Relaxed structures from a DFT study of an adlayer of Cp on Si-terminated C49-TiSi2(021) (axes a < c < b)

They can include metastable forms and reference structures, such as a clean host or a free molecule. Learned potentials proposed many of the starting structures, and made any amorphous part.

A slab (C20H20Si60Ti30), relaxed in rev-vdW-DF2 with the first 50 atoms held:
130
Lattice="11.7086 0 0 -1.6479 11.592 0 0 0 27.5" pbc="T T F"
Si 1.822 2.099 6
Si 10.859 4.418 6
Si 8.188 6.736 6
Si 5.517 9.055 6
Si 2.845 11.373 6
Si 8.806 2.053 6.371
Si 6.135 4.371 6.371
Si 3.464 6.689 6.371
Si 0.793 9.008 6.371
Si 9.83 11.326 6.371
Ti 7.108 0.096 7.026
Ti 4.437 2.414 7.026
Ti 1.766 4.732 7.026
Ti -0.906 7.051 7.026
Ti 8.132 9.369 7.026
Ti 11.299 2.226 7.299
Ti 8.627 4.544 7.299
Ti 5.956 6.863 7.299
Ti 3.285 9.181 7.299
Ti 0.614 11.499 7.299
Si 9.6 0.269 7.954
Si 6.929 2.587 7.954
Si 4.258 4.906 7.954
Si 1.586 7.224 7.954
Si -1.085 9.543 7.954
Si 4.876 0.222 8.325
Si 2.205 2.541 8.325
Si -0.466 4.859 8.325
Si 8.571 7.177 8.325
Si 5.9 9.496 8.325
Si 0.732 0.844 9.162
Si 9.77 3.162 9.162
Si 7.098 5.481 9.162
Si 4.427 7.799 9.162
Si 1.756 10.117 9.162
Si 7.717 0.797 9.533
Si 5.045 3.115 9.533
Si 2.374 5.434 9.533
Si -0.297 7.752 9.533
Si 8.74 10.07 9.533
Ti 3.347 1.158 10.188
Ti 0.676 3.477 10.188
Ti 9.713 5.795 10.188
Ti 7.042 8.114 10.188
Ti 4.371 10.432 10.188
Ti 10.209 0.97 10.46
Ti 7.538 3.289 10.46
Ti 4.866 5.607 10.46
Ti 2.195 7.926 10.46
Ti -0.476 10.244 10.46
Si 5.841 1.346 11.14
Si 3.176 3.663 11.14
Si 6.884 10.613 11.132
Si 0.495 5.986 11.152
Si 9.559 8.295 11.193
Si 1.129 1.264 11.452
Si 10.135 3.632 11.452
Si 7.475 5.914 11.48
Si 4.837 8.269 11.49
Si 2.131 10.547 11.475
Si 8.668 1.907 12.288
Si 6.007 4.235 12.321
Si 3.363 6.582 12.32
Si 0.661 8.862 12.323
Si 9.728 11.178 12.35
Si 1.24 4.141 12.818
Si 4.979 11.108 12.816
Si 3.921 1.861 12.885
Si 7.662 8.786 12.904
Si 10.312 6.449 13.011
Ti 11.197 2.141 13.084
Ti 8.57 4.428 13.3
Ti 5.871 6.811 13.278
Ti 3.267 9.121 13.282
Ti 0.555 11.438 13.286
Ti 6.472 2.057 13.604
Ti 3.773 4.41 13.579
Ti 1.167 6.689 13.59
Ti 7.509 11.333 13.606
Ti 10.198 9.079 13.771
Si 4.705 0.016 14.225
Si 1.889 2.316 14.252
Si -0.628 4.444 14.321
Si 8.3 6.883 14.292
Si 5.797 9.376 14.31
Si 8.971 2.159 14.61
Si 6.221 4.527 14.625
Si 0.998 9.159 14.609
Si 11.587 0.089 14.743
Si 3.499 6.735 14.77
H 6.35 1.406 15.767
C 5.415 0.8 15.918
C 1.081 2.598 16.005
H -0.777 7.304 16.044
C 0.047 3.769 16.109
C 8.669 7.094 16.221
C 9.978 7.796 16.216
H 3.954 2.497 16.268
C 0.29 1.312 16.38
C 4.299 1.514 16.579
H 0.486 4.652 16.597
H 8.651 6.061 16.599
H 4.769 10.457 16.59
C 3.765 7.067 16.748
C 9.789 9.075 16.711
H 1.861 2.777 16.763
H 4.521 7.862 16.795
C 7.744 8.054 16.85
C 3.981 11.187 16.766
C 10.634 3.166 16.874
H -1.127 9.8 16.889
H 0.885 0.619 16.999
C 10.782 1.823 17.035
H 6.69 7.852 17.029
H 5.03 5.211 17.135
H 1.893 8.301 17.119
C 8.405 9.222 17.1
H 9.791 3.746 17.257
C 4.086 5.73 17.287
C 2.418 7.36 17.271
H 7.961 10.135 17.495
C 3.853 0.759 17.629
H 10.066 1.186 17.559
C 3.021 11.164 17.74
C 2.993 5.253 17.963
C 1.959 6.264 17.956
H 3.025 1.013 18.292
H 2.914 4.275 18.439
H 0.983 6.173 18.434
H 2.893 10.379 18.484

A slab (C20H20Si60Ti30), relaxed in rev-vdW-DF2 with the first 50 atoms held:
130
Lattice="11.7086 0 0 -1.6479 11.592 0 0 0 27.5" pbc="T T F"
Si 1.822 2.099 6
Si 10.859 4.418 6
Si 8.188 6.736 6
Si 5.517 9.055 6
Si 2.845 11.373 6
Si 8.806 2.053 6.371
Si 6.135 4.371 6.371
Si 3.464 6.689 6.371
Si 0.793 9.008 6.371
Si 9.83 11.326 6.371
Ti 7.108 0.096 7.026
Ti 4.437 2.414 7.026
Ti 1.766 4.732 7.026
Ti -0.906 7.051 7.026
Ti 8.132 9.369 7.026
Ti 11.299 2.226 7.299
Ti 8.627 4.544 7.299
Ti 5.956 6.863 7.299
Ti 3.285 9.181 7.299
Ti 0.614 11.499 7.299
Si 9.6 0.269 7.954
Si 6.929 2.587 7.954
Si 4.258 4.906 7.954
Si 1.586 7.224 7.954
Si -1.085 9.543 7.954
Si 4.876 0.222 8.325
Si 2.205 2.541 8.325
Si -0.466 4.859 8.325
Si 8.571 7.177 8.325
Si 5.9 9.496 8.325
Si 0.732 0.844 9.162
Si 9.77 3.162 9.162
Si 7.098 5.481 9.162
Si 4.427 7.799 9.162
Si 1.756 10.117 9.162
Si 7.717 0.797 9.533
Si 5.045 3.115 9.533
Si 2.374 5.434 9.533
Si -0.297 7.752 9.533
Si 8.74 10.07 9.533
Ti 3.347 1.158 10.188
Ti 0.676 3.477 10.188
Ti 9.713 5.795 10.188
Ti 7.042 8.114 10.188
Ti 4.371 10.432 10.188
Ti 10.209 0.97 10.46
Ti 7.538 3.289 10.46
Ti 4.866 5.607 10.46
Ti 2.195 7.926 10.46
Ti -0.476 10.244 10.46
Si 3.183 3.655 11.143
Si 6.874 10.619 11.149
Si 5.848 1.346 11.18
Si 0.495 5.987 11.151
Si 9.556 8.295 11.196
Si 1.124 1.268 11.44
Si 10.131 3.628 11.447
Si 7.477 5.912 11.475
Si 4.842 8.273 11.476
Si 2.131 10.54 11.467
Si 8.652 1.904 12.294
Si 6.012 4.235 12.327
Si 3.365 6.572 12.307
Si 0.66 8.855 12.322
Si 9.715 11.173 12.34
Si 1.248 4.145 12.81
Si 3.938 1.83 12.941
Si 7.663 8.794 12.916
Si 4.955 11.128 12.915
Si 10.316 6.452 13.013
Ti 11.203 2.141 13.071
Ti 0.519 11.432 13.238
Ti 8.588 4.432 13.296
Ti 5.869 6.838 13.252
Ti 3.274 9.081 13.25
Ti 3.785 4.411 13.573
Ti 1.174 6.692 13.586
Ti 7.516 11.338 13.619
Ti 6.472 2.104 13.715
Ti 10.213 9.084 13.771
Si 1.886 2.305 14.219
Si -0.606 4.432 14.329
Si 8.288 6.876 14.292
Si 5.793 9.367 14.333
Si 2.95 11.479 14.268
Si 9.012 2.175 14.596
Si 6.258 4.634 14.611
Si 1.04 9.186 14.599
Si 11.599 0.09 14.736
Si 3.508 6.731 14.753
C 1.145 2.575 15.995
H 4.592 2.581 15.985
H -0.761 7.266 16.005
C 0.118 3.757 16.11
C 4.726 0.315 16.192
C 5.221 1.716 16.173
C 8.682 7.098 16.214
C 10.006 7.776 16.191
C 0.343 1.295 16.379
H 3.706 0.146 16.569
H 0.57 4.64 16.585
H 8.654 6.068 16.601
C 6.511 1.729 16.672
H 1.943 2.746 16.739
C 3.805 7.03 16.734
C 9.849 9.057 16.689
H 7.118 2.62 16.825
H 4.591 7.795 16.771
C 4.167 11.143 16.827
C 10.713 3.164 16.895
C 7.786 8.076 16.858
H -1.05 9.766 16.857
H 0.932 0.596 16.998
H 4.133 10.071 17.011
C 6.867 0.388 17.072
C 10.85 1.82 17.052
H 5.024 5.144 17.11
H 6.731 7.896 17.053
H 1.964 8.31 17.122
C 8.475 9.229 17.102
H 9.882 3.754 17.29
C 4.094 5.685 17.271
C 2.474 7.362 17.277
H 7.837 0.094 17.47
H 8.06 10.149 17.511
H 10.138 1.19 17.591
C 2.998 5.241 17.964
C 1.994 6.28 17.968
H 2.898 4.267 18.445
H 1.02 6.215 18.454

A slab (C25H25Si60Ti30), relaxed in rev-vdW-DF2 with the first 50 atoms held:
140
Lattice="11.7086 0 0 -1.6479 11.592 0 0 0 27.5" pbc="T T F"
Si 1.822 2.099 6
Si 10.859 4.418 6
Si 8.188 6.736 6
Si 5.517 9.055 6
Si 2.845 11.373 6
Si 8.806 2.053 6.371
Si 6.135 4.371 6.371
Si 3.464 6.689 6.371
Si 0.793 9.008 6.371
Si 9.83 11.326 6.371
Ti 7.108 0.096 7.026
Ti 4.437 2.414 7.026
Ti 1.766 4.732 7.026
Ti -0.906 7.051 7.026
Ti 8.132 9.369 7.026
Ti 11.299 2.226 7.299
Ti 8.627 4.544 7.299
Ti 5.956 6.863 7.299
Ti 3.285 9.181 7.299
Ti 0.614 11.499 7.299
Si 9.6 0.269 7.954
Si 6.929 2.587 7.954
Si 4.258 4.906 7.954
Si 1.586 7.224 7.954
Si -1.085 9.543 7.954
Si 4.876 0.222 8.325
Si 2.205 2.541 8.325
Si -0.466 4.859 8.325
Si 8.571 7.177 8.325
Si 5.9 9.496 8.325
Si 0.732 0.844 9.162
Si 9.77 3.162 9.162
Si 7.098 5.481 9.162
Si 4.427 7.799 9.162
Si 1.756 10.117 9.162
Si 7.717 0.797 9.533
Si 5.045 3.115 9.533
Si 2.374 5.434 9.533
Si -0.297 7.752 9.533
Si 8.74 10.07 9.533
Ti 3.347 1.158 10.188
Ti 0.676 3.477 10.188
Ti 9.713 5.795 10.188
Ti 7.042 8.114 10.188
Ti 4.371 10.432 10.188
Ti 10.209 0.97 10.46
Ti 7.538 3.289 10.46
Ti 4.866 5.607 10.46
Ti 2.195 7.926 10.46
Ti -0.476 10.244 10.46
Si 5.845 1.345 11.144
Si 3.182 3.657 11.137
Si 0.507 5.977 11.133
Si 6.869 10.611 11.133
Si 9.546 8.303 11.167
Si 1.105 1.277 11.471
Si 10.165 3.637 11.483
Si 7.482 5.917 11.473
Si 4.84 8.26 11.488
Si 2.135 10.541 11.476
Si 8.691 1.932 12.322
Si 6.022 4.244 12.307
Si 3.368 6.565 12.317
Si 0.663 8.846 12.317
Si 9.691 11.186 12.314
Si 1.267 4.14 12.83
Si 4.931 11.099 12.835
Si 10.319 6.483 12.874
Si 7.641 8.793 12.869
Si 3.906 1.814 12.975
Ti 11.195 2.185 13.235
Ti 8.577 4.453 13.275
Ti 5.9 6.813 13.279
Ti 3.25 9.072 13.259
Ti 0.534 11.394 13.276
Ti 6.469 2.081 13.581
Ti 3.804 4.401 13.563
Ti 1.167 6.655 13.602
Ti 7.446 11.342 13.591
Ti 10.181 9.07 13.727
Si 8.381 6.888 14.246
Si 1.888 2.277 14.271
Si -0.583 4.692 14.292
Si 5.774 9.345 14.318
Si 3.014 11.498 14.307
Si 11.561 0.002 14.604
Si 6.234 4.529 14.628
Si 0.98 9.115 14.606
Si 8.783 2.085 14.76
Si 3.588 6.732 14.767
H 8.296 9.451 16
H 4.695 11.237 16.004
C 5.31 0.034 16.16
C 2.16 2.632 16.167
C 8.682 7.216 16.154
C 9.028 8.663 16.166
H 3.262 2.696 16.262
H 5.903 2.227 16.428
H 1.603 4.838 16.39
H 10.36 2.727 16.509
C 9.329 2.355 16.637
H 7.702 6.956 16.588
C 1.447 3.817 16.731
C 10.306 8.803 16.682
C 5.349 1.37 16.814
C 9.858 6.558 16.754
C 3.838 6.887 16.763
H 1.97 0.466 16.854
H 9.956 5.487 16.91
H -0.901 9.75 16.874
C 1.629 1.491 16.972
H 2.792 7.116 17.04
H 2.657 9.735 16.967
H 9.775 0.158 17.063
C -0.906 7.499 17.052
H 4.746 8.958 17.086
C 2.88 10.789 17.116
H 8.247 4.299 17.161
H 3.842 4.641 17.194
C 4.825 7.886 17.242
C 9.223 1.053 17.346
C 4.346 5.598 17.302
C 8.434 3.256 17.404
H 0.08 7.304 17.474
C 0.628 3.405 17.741
C 0.737 1.966 17.886
C 5.806 7.245 17.942
C 4.671 1.313 17.992
C 5.518 5.823 17.966
C 2.517 11.556 18.18
H -0.014 4.045 18.348
C 8.339 1.178 18.376
C 7.859 2.548 18.417
H 6.657 7.723 18.429
H 6.128 5.064 18.454
H 0.179 1.371 18.609
H 4.532 2.135 18.695
H 1.942 11.22 19.043
H 8.029 0.387 19.057
H 7.135 2.928 19.138

A slab (C25H25Si60Ti30), relaxed in rev-vdW-DF2 with the first 50 atoms held:
140
Lattice="11.7086 0 0 -1.6479 11.592 0 0 0 27.5" pbc="T T F"
Si 1.822 2.099 6
Si 10.859 4.418 6
Si 8.188 6.736 6
Si 5.517 9.055 6
Si 2.845 11.373 6
Si 8.806 2.053 6.371
Si 6.135 4.371 6.371
Si 3.464 6.689 6.371
Si 0.793 9.008 6.371
Si 9.83 11.326 6.371
Ti 7.108 0.096 7.026
Ti 4.437 2.414 7.026
Ti 1.766 4.732 7.026
Ti -0.906 7.051 7.026
Ti 8.132 9.369 7.026
Ti 11.299 2.226 7.299
Ti 8.627 4.544 7.299
Ti 5.956 6.863 7.299
Ti 3.285 9.181 7.299
Ti 0.614 11.499 7.299
Si 9.6 0.269 7.954
Si 6.929 2.587 7.954
Si 4.258 4.906 7.954
Si 1.586 7.224 7.954
Si -1.085 9.543 7.954
Si 4.876 0.222 8.325
Si 2.205 2.541 8.325
Si -0.466 4.859 8.325
Si 8.571 7.177 8.325
Si 5.9 9.496 8.325
Si 0.732 0.844 9.162
Si 9.77 3.162 9.162
Si 7.098 5.481 9.162
Si 4.427 7.799 9.162
Si 1.756 10.117 9.162
Si 7.717 0.797 9.533
Si 5.045 3.115 9.533
Si 2.374 5.434 9.533
Si -0.297 7.752 9.533
Si 8.74 10.07 9.533
Ti 3.347 1.158 10.188
Ti 0.676 3.477 10.188
Ti 9.713 5.795 10.188
Ti 7.042 8.114 10.188
Ti 4.371 10.432 10.188
Ti 10.209 0.97 10.46
Ti 7.538 3.289 10.46
Ti 4.866 5.607 10.46
Ti 2.195 7.926 10.46
Ti -0.476 10.244 10.46
Si 5.843 1.349 11.129
Si 3.178 3.659 11.146
Si 0.508 5.974 11.133
Si 6.875 10.609 11.125
Si 9.546 8.303 11.168
Si 1.108 1.275 11.473
Si 10.165 3.638 11.483
Si 7.475 5.921 11.479
Si 4.839 8.252 11.492
Si 2.137 10.54 11.476
Si 8.691 1.929 12.306
Si 6.014 4.245 12.308
Si 3.36 6.56 12.315
Si 0.665 8.847 12.321
Si 9.696 11.186 12.313
Si 4.946 11.102 12.793
Si 1.257 4.133 12.857
Si 10.312 6.482 12.871
Si 7.638 8.789 12.873
Si 3.901 1.819 12.976
Ti 11.192 2.18 13.236
Ti 8.572 4.452 13.272
Ti 5.89 6.809 13.306
Ti 3.255 9.085 13.268
Ti 0.547 11.386 13.281
Ti 6.476 2.064 13.559
Ti 3.798 4.402 13.588
Ti 1.153 6.651 13.606
Ti 7.455 11.345 13.577
Ti 10.175 9.07 13.726
Si 1.881 2.253 14.285
Si -0.601 4.702 14.299
Si 8.384 6.888 14.26
Si 5.773 9.381 14.31
Si 3.057 11.526 14.292
Si 11.57 -0.001 14.605
Si 6.232 4.493 14.63
Si 0.974 9.102 14.613
Si 8.778 2.087 14.73
Si 3.542 6.726 14.755
H 6.592 0.245 15.805
H 8.306 9.471 15.978
C 5.509 0.235 16.077
C 2.115 2.415 16.218
C 8.683 7.237 16.173
C 9.035 8.683 16.155
H 3.131 2.825 16.349
H 10.28 2.706 16.509
H 2.604 0.205 16.558
C 9.239 2.36 16.615
H 5.304 2.452 16.557
H 7.707 6.98 16.606
H 0.862 4.26 16.729
C 10.315 8.828 16.663
H 3.767 9.648 16.717
C 1.976 1.055 16.817
C 9.857 6.587 16.786
C 3.791 6.979 16.758
H -0.889 9.777 16.835
C 5.163 1.426 16.894
C 1.078 3.214 16.934
H 3.073 7.791 16.943
H 5.755 8.102 16.941
H 9.946 5.519 16.97
C 3.575 10.68 16.987
H 9.638 0.164 17.096
H 8.19 4.332 17.07
C 5.198 7.186 17.132
C -0.901 7.53 17.06
C 9.098 1.075 17.35
C 8.349 3.293 17.345
H 2.469 5.203 17.253
C 3.455 5.65 17.297
H 0.086 7.341 17.48
C 5.661 6.048 17.744
C 0.991 1.079 17.761
C 4.582 5.091 17.838
C 0.454 2.422 17.85
C 4.726 1.018 18.116
H 6.667 5.885 18.133
C 3.109 11.16 18.173
H 4.657 4.1 18.284
H 0.666 0.237 18.373
C 8.204 1.243 18.365
C 7.745 2.62 18.365
H -0.336 2.73 18.534
H 4.403 1.664 18.933
H 2.821 10.559 19.037
H 7.87 0.473 19.059
H 7.019 3.035 19.065

A slab (C25H25Si60Ti30), relaxed in rev-vdW-DF2 with the first 50 atoms held:
140
Lattice="11.7086 0 0 -1.6479 11.592 0 0 0 27.5" pbc="T T F"
Si 1.822 2.099 6
Si 10.859 4.418 6
Si 8.188 6.736 6
Si 5.517 9.055 6
Si 2.845 11.373 6
Si 8.806 2.053 6.371
Si 6.135 4.371 6.371
Si 3.464 6.689 6.371
Si 0.793 9.008 6.371
Si 9.83 11.326 6.371
Ti 7.108 0.096 7.026
Ti 4.437 2.414 7.026
Ti 1.766 4.732 7.026
Ti -0.906 7.051 7.026
Ti 8.132 9.369 7.026
Ti 11.299 2.226 7.299
Ti 8.627 4.544 7.299
Ti 5.956 6.863 7.299
Ti 3.285 9.181 7.299
Ti 0.614 11.499 7.299
Si 9.6 0.269 7.954
Si 6.929 2.587 7.954
Si 4.258 4.906 7.954
Si 1.586 7.224 7.954
Si -1.085 9.543 7.954
Si 4.876 0.222 8.325
Si 2.205 2.541 8.325
Si -0.466 4.859 8.325
Si 8.571 7.177 8.325
Si 5.9 9.496 8.325
Si 0.732 0.844 9.162
Si 9.77 3.162 9.162
Si 7.098 5.481 9.162
Si 4.427 7.799 9.162
Si 1.756 10.117 9.162
Si 7.717 0.797 9.533
Si 5.045 3.115 9.533
Si 2.374 5.434 9.533
Si -0.297 7.752 9.533
Si 8.74 10.07 9.533
Ti 3.347 1.158 10.188
Ti 0.676 3.477 10.188
Ti 9.713 5.795 10.188
Ti 7.042 8.114 10.188
Ti 4.371 10.432 10.188
Ti 10.209 0.97 10.46
Ti 7.538 3.289 10.46
Ti 4.866 5.607 10.46
Ti 2.195 7.926 10.46
Ti -0.476 10.244 10.46
Si 5.855 1.35 11.105
Si 3.181 3.663 11.123
Si 0.499 5.984 11.132
Si 6.883 10.618 11.11
Si 9.548 8.303 11.167
Si 1.117 1.255 11.46
Si 10.154 3.619 11.492
Si 7.453 5.912 11.468
Si 4.808 8.215 11.479
Si 2.117 10.543 11.472
Si 6.016 4.199 12.322
Si 3.351 6.543 12.336
Si 0.648 8.856 12.316
Si 9.681 11.187 12.331
Si 8.728 1.962 12.419
Si 4.919 11.053 12.635
Si 3.948 1.828 12.821
Si 1.262 4.162 12.799
Si 10.285 6.481 12.873
Si 7.63 8.81 12.853
Ti 11.303 2.168 13.249
Ti 8.538 4.513 13.283
Ti 5.882 6.782 13.313
Ti 3.221 9.084 13.267
Ti 0.553 11.422 13.325
Ti 6.501 1.903 13.613
Ti 3.8 4.379 13.592
Ti 1.15 6.68 13.592
Ti 7.334 11.352 13.618
Ti 10.168 9.055 13.719
Si 2.023 2.342 14.219
Si 5.667 9.318 14.205
Si 3.09 11.557 14.166
Si 8.345 6.947 14.268
Si -0.522 4.787 14.387
Si 6.274 4.397 14.624
Si 0.947 9.082 14.617
Si 9.85 11.578 14.613
Si 3.527 6.736 14.794
Si 9.687 3.031 15.012
C 7.456 0.564 15.257
C 6.194 10.703 15.621
C 5.953 0.641 15.651
H 3.65 3.605 15.79
H 8.01 1.238 15.925
H 5.657 1.644 16.013
C 2.694 3.032 15.95
H 8.698 9.626 16.049
H 7.238 10.625 15.973
C 8.515 7.361 16.204
C 9.187 8.682 16.248
H 1.283 4.754 16.438
H 3.591 0.997 16.492
H 7.465 7.328 16.539
C 1.678 3.785 16.733
C 5.209 10.314 16.669
C 4.16 11.161 16.688
C 2.916 1.798 16.766
C 3.642 6.642 16.783
H 3.119 5.666 16.868
C 9.453 6.463 16.891
C 10.42 8.531 16.853
C 9.588 2.8 16.97
H 9.264 5.408 17.058
H 5.749 5.838 17.105
H -0.589 9.34 17.059
H 10.334 3.584 17.208
C 10.58 7.156 17.244
H 10.972 1.016 17.288
H 5.308 9.404 17.256
H 3.267 11.039 17.303
H 7.639 3.914 17.434
C 4.975 6.534 17.429
H 1.908 7.984 17.407
C 10.009 1.475 17.504
C 8.255 3.031 17.597
C 2.928 7.654 17.601
H -0.246 6.738 17.729
C 2.078 1.819 17.841
C 1.328 3.056 17.831
C 9.025 0.99 18.31
C 7.935 1.953 18.364
C 5.013 7.362 18.511
H 1.983 1.032 18.589
H 0.598 3.346 18.587
C 3.74 8.057 18.619
H 9.039 0.035 18.836
H 7.01 1.818 18.924
H 5.853 7.484 19.197
H 3.492 8.788 19.388

A slab (C25H25Si60Ti30), relaxed in rev-vdW-DF2 with the first 50 atoms held:
140
Lattice="11.7086 0 0 -1.6479 11.592 0 0 0 27.5" pbc="T T F"
Si 1.822 2.099 6
Si 10.859 4.418 6
Si 8.188 6.736 6
Si 5.517 9.055 6
Si 2.845 11.373 6
Si 8.806 2.053 6.371
Si 6.135 4.371 6.371
Si 3.464 6.689 6.371
Si 0.793 9.008 6.371
Si 9.83 11.326 6.371
Ti 7.108 0.096 7.026
Ti 4.437 2.414 7.026
Ti 1.766 4.732 7.026
Ti -0.906 7.051 7.026
Ti 8.132 9.369 7.026
Ti 11.299 2.226 7.299
Ti 8.627 4.544 7.299
Ti 5.956 6.863 7.299
Ti 3.285 9.181 7.299
Ti 0.614 11.499 7.299
Si 9.6 0.269 7.954
Si 6.929 2.587 7.954
Si 4.258 4.906 7.954
Si 1.586 7.224 7.954
Si -1.085 9.543 7.954
Si 4.876 0.222 8.325
Si 2.205 2.541 8.325
Si -0.466 4.859 8.325
Si 8.571 7.177 8.325
Si 5.9 9.496 8.325
Si 0.732 0.844 9.162
Si 9.77 3.162 9.162
Si 7.098 5.481 9.162
Si 4.427 7.799 9.162
Si 1.756 10.117 9.162
Si 7.717 0.797 9.533
Si 5.045 3.115 9.533
Si 2.374 5.434 9.533
Si -0.297 7.752 9.533
Si 8.74 10.07 9.533
Ti 3.347 1.158 10.188
Ti 0.676 3.477 10.188
Ti 9.713 5.795 10.188
Ti 7.042 8.114 10.188
Ti 4.371 10.432 10.188
Ti 10.209 0.97 10.46
Ti 7.538 3.289 10.46
Ti 4.866 5.607 10.46
Ti 2.195 7.926 10.46
Ti -0.476 10.244 10.46
Si 5.845 1.344 11.142
Si 3.182 3.657 11.138
Si 0.508 5.976 11.133
Si 6.869 10.611 11.132
Si 9.546 8.303 11.166
Si 1.105 1.276 11.47
Si 10.164 3.637 11.482
Si 7.481 5.917 11.473
Si 4.84 8.258 11.489
Si 2.136 10.54 11.476
Si 8.691 1.931 12.321
Si 6.022 4.244 12.308
Si 3.368 6.563 12.319
Si 0.664 8.845 12.318
Si 9.691 11.185 12.313
Si 1.264 4.139 12.833
Si 4.932 11.098 12.831
Si 10.319 6.482 12.873
Si 7.641 8.792 12.87
Si 3.907 1.811 12.975
Ti 11.194 2.183 13.235
Ti 8.577 4.452 13.275
Ti 5.899 6.811 13.283
Ti 3.251 9.071 13.26
Ti 0.536 11.391 13.272
Ti 6.47 2.079 13.576
Ti 3.803 4.398 13.566
Ti 1.166 6.653 13.605
Ti 7.447 11.342 13.59
Ti 10.18 9.07 13.727
Si 8.382 6.888 14.244
Si 1.888 2.271 14.264
Si -0.584 4.693 14.295
Si 5.774 9.348 14.318
Si 3.018 11.496 14.31
Si 11.564 0.001 14.603
Si 6.234 4.523 14.63
Si 0.98 9.114 14.607
Si 8.78 2.085 14.759
Si 3.585 6.727 14.77
H 8.307 9.453 15.996
H 4.724 11.283 15.99
C 5.326 0.037 16.16
C 2.163 2.589 16.164
C 8.677 7.216 16.152
C 9.033 8.661 16.166
H 3.261 2.704 16.254
H 5.819 2.251 16.455
H 10.35 2.718 16.514
H 1.495 4.756 16.463
C 9.323 2.337 16.639
H 7.693 6.963 16.58
C 10.309 8.793 16.688
H 2.086 0.395 16.777
C 5.316 1.362 16.837
C 1.394 3.717 16.769
C 9.845 6.551 16.759
C 3.834 6.881 16.769
C 1.692 1.397 16.928
H 9.934 5.479 16.918
H -0.891 9.737 16.881
H 2.769 9.682 16.948
H 9.783 0.136 17.033
H 2.802 7.175 17.036
C -0.914 7.486 17.061
H 4.87 8.891 17.101
C 2.947 10.742 17.113
H 8.23 4.266 17.192
H 3.696 4.64 17.194
C 9.227 1.024 17.33
C 4.258 5.563 17.307
C 4.879 7.815 17.256
C 8.423 3.22 17.419
H 0.069 7.284 17.488
C 0.599 3.23 17.764
C 0.777 1.793 17.857
C 4.661 1.255 18.024
C 5.44 5.711 17.974
C 5.815 7.112 17.958
C 2.567 11.475 18.195
C 8.343 1.129 18.362
C 7.855 2.494 18.424
H -0.072 3.816 18.394
H 6.003 4.913 18.459
H 6.687 7.535 18.457
H 0.252 1.146 18.56
H 4.495 2.058 18.743
H 8.039 0.325 19.033
H 2.015 11.105 19.059
H 7.131 2.859 19.151
